Relaxed crystal structures

BaCu4Ag (Cmmm), relaxed in r2SCAN:
{"group": "Cmmm", "cell": {"a": 5.23, "b": 10.033, "c": 4.073}, "sites": [["Ba", "2a", 0, 0, 0], ["Cu", "4i", 0, 0.3074, 0], ["Cu", "4f", 0.25, 0.25, 0.5], ["Ag", "2c", 0.5, 0, 0.5]]}

Ba2Cu3Ag (Imm2), relaxed in r2SCAN:
{"group": "Imm2", "cell": {"a": 4.442, "b": 4.536, "c": 15.404}, "sites": [["Ba", "2a", 0, 0, 0], ["Ba", "2b", 0, 0.5, 0.2553], ["Cu", "2a", 0, 0, 0.4125], ["Ag", "2a", 0, 0, 0.585], ["Cu", "2b", 0, 0.5, 0.6777], ["Cu", "2b", 0, 0.5, 0.8371]]}

Ba4Cu5Ag (Amm2), relaxed in r2SCAN:
{"group": "Amm2", "cell": {"a": 4.464, "b": 4.427, "c": 30.325}, "sites": [["Cu", "2a", 0, 0, 0], ["Cu", "2b", 0.5, 0, 0.0346], ["Ag", "2b", 0.5, 0, 0.1244], ["Cu", "2a", 0, 0, 0.1724], ["Cu", "2a", 0, 0, 0.255], ["Cu", "2b", 0.5, 0, 0.2914], ["Ba", "2a", 0, 0, 0.5806], ["Ba", "2b", 0.5, 0, 0.7117], ["Ba", "2b", 0.5, 0, 0.4553], ["Ba", "2a", 0, 0, 0.8358]]}

Ba4Cu5Ag (Amm2), relaxed in PBEsol:
{"group": "Amm2", "cell": {"a": 4.385, "b": 4.408, "c": 28.261}, "sites": [["Cu", "2a", 0, 0, 0], ["Cu", "2b", 0.5, 0, 0.0407], ["Ag", "2b", 0.5, 0, 0.1343], ["Cu", "2a", 0, 0, 0.1847], ["Cu", "2a", 0, 0, 0.2715], ["Cu", "2b", 0.5, 0, 0.3136], ["Ba", "2a", 0, 0, 0.5883], ["Ba", "2b", 0.5, 0, 0.7264], ["Ba", "2b", 0.5, 0, 0.4597], ["Ba", "2a", 0, 0, 0.8537]]}

Ba4Cu5Ag (P21/m), relaxed in r2SCAN:
{"group": "P2_1/m", "cell": {"a": 9.026, "b": 4.443, "c": 14.646, "beta": 98.7}, "sites": [["Ag", "2e", 0.3301, 0.75, 0.3159], ["Cu", "2e", 0.303, 0.25, 0.2133], ["Cu", "2e", 0.2603, 0.25, 0.0416], ["Cu", "2e", 0.2402, 0.75, 0.9581], ["Cu", "2e", 0.1981, 0.75, 0.7845], ["Cu", "2e", 0.1784, 0.25, 0.7038], ["Ba", "2e", 0.0314, 0.75, 0.1279], ["Ba", "2e", 0.5318, 0.75, 0.1289], ["Ba", "2e", 0.0845, 0.25, 0.3834], ["Ba", "2e", 0.6074, 0.25, 0.3906]]}

NaBa3Cu5Ag (P21/m), relaxed in r2SCAN:
{"group": "P2_1/m", "cell": {"a": 8.953, "b": 4.403, "c": 13.772, "beta": 100.07}, "sites": [["Ag", "2e", 0.3305, 0.75, 0.3367], ["Cu", "2e", 0.3102, 0.25, 0.2317], ["Cu", "2e", 0.2604, 0.25, 0.048], ["Cu", "2e", 0.2358, 0.75, 0.9551], ["Cu", "2e", 0.1864, 0.75, 0.7709], ["Cu", "2e", 0.163, 0.25, 0.6883], ["Ba", "2e", 0.0377, 0.75, 0.1417], ["Ba", "2e", 0.5362, 0.75, 0.1373], ["Na", "2e", 0.0831, 0.25, 0.3938], ["Ba", "2e", 0.6299, 0.25, 0.4069]]}

Ba3CaCu5Ag (P21/m), relaxed in r2SCAN:
{"group": "P2_1/m", "cell": {"a": 8.892, "b": 4.402, "c": 13.845, "beta": 98.99}, "sites": [["Ag", "2e", 0.3141, 0.75, 0.3368], ["Cu", "2e", 0.2969, 0.25, 0.2293], ["Cu", "2e", 0.2635, 0.25, 0.047], ["Cu", "2e", 0.2411, 0.75, 0.9544], ["Cu", "2e", 0.1829, 0.75, 0.7692], ["Cu", "2e", 0.1533, 0.25, 0.6775], ["Ba", "2e", 0.0321, 0.75, 0.1363], ["Ba", "2e", 0.5342, 0.75, 0.1378], ["Ca", "2e", 0.082, 0.25, 0.3965], ["Ba", "2e", 0.6171, 0.25, 0.402]]}

Ba4Cu5Ag (C2/m), relaxed in r2SCAN:
{"group": "C2/m", "cell": {"a": 17.523, "b": 4.847, "c": 8.569, "beta": 100.04}, "sites": [["Ag", "2a", 0, 0, 0], ["Cu", "2d", 0, 0.5, 0.5], ["Cu", "8j", 1.0005, 0.2514, 0.2611], ["Ba", "4i", 0.1289, 0, 0.547], ["Ba", "4i", 0.6297, 0, 0.0441]]}

Ca4Cu5Ag (C2/m), relaxed in r2SCAN:
{"group": "C2/m", "cell": {"a": 9.907, "b": 5.144, "c": 8.05, "beta": 91.39}, "sites": [["Ag", "2a", 0, 0, 0], ["Cu", "2d", 0, 0.5, 0.5], ["Cu", "8j", 0.9079, 0.2561, 0.258], ["Ca", "4i", 0.1575, 0, 0.4052], ["Ca", "4i", 0.6614, 0, 0.1005]]}

LiBa3Cu5Ag (P21/m), relaxed in r2SCAN:
{"group": "P2_1/m", "cell": {"a": 8.529, "b": 4.409, "c": 14.159, "beta": 109.66}, "sites": [["Ag", "2e", 0.3995, 0.75, 0.3484], ["Cu", "2e", 0.3761, 0.25, 0.2369], ["Cu", "2e", 0.285, 0.25, 0.0483], ["Cu", "2e", 0.2289, 0.75, 0.9481], ["Cu", "2e", 0.105, 0.75, 0.7559], ["Cu", "2e", 0.0282, 0.25, 0.67], ["Ba", "2e", 0.0763, 0.75, 0.1372], ["Ba", "2e", 0.5822, 0.75, 0.1487], ["Li", "2e", 0.2012, 0.25, 0.3578], ["Ba", "2e", 0.7441, 0.25, 0.4281]]}

Ba4Cu5Ag (R3m), relaxed in r2SCAN:
{"group": "R3m", "cell": {"a": 4.479, "c": 51.872}, "sites": [["Ba", "3a", 0, 0, 0.044], ["Ba", "3a", 0, 0, 0.9549], ["Ba", "3a", 0, 0, 0.1253], ["Ba", "3a", 0, 0, 0.8736], ["Ag", "3a", 0, 0, 0.3328], ["Cu", "3a", 0, 0, 0.6661], ["Cu", "3a", 0, 0, 0.4197], ["Cu", "3a", 0, 0, 0.2457], ["Cu", "3a", 0, 0, 0.7531], ["Cu", "3a", 0, 0, 0.5791]]}
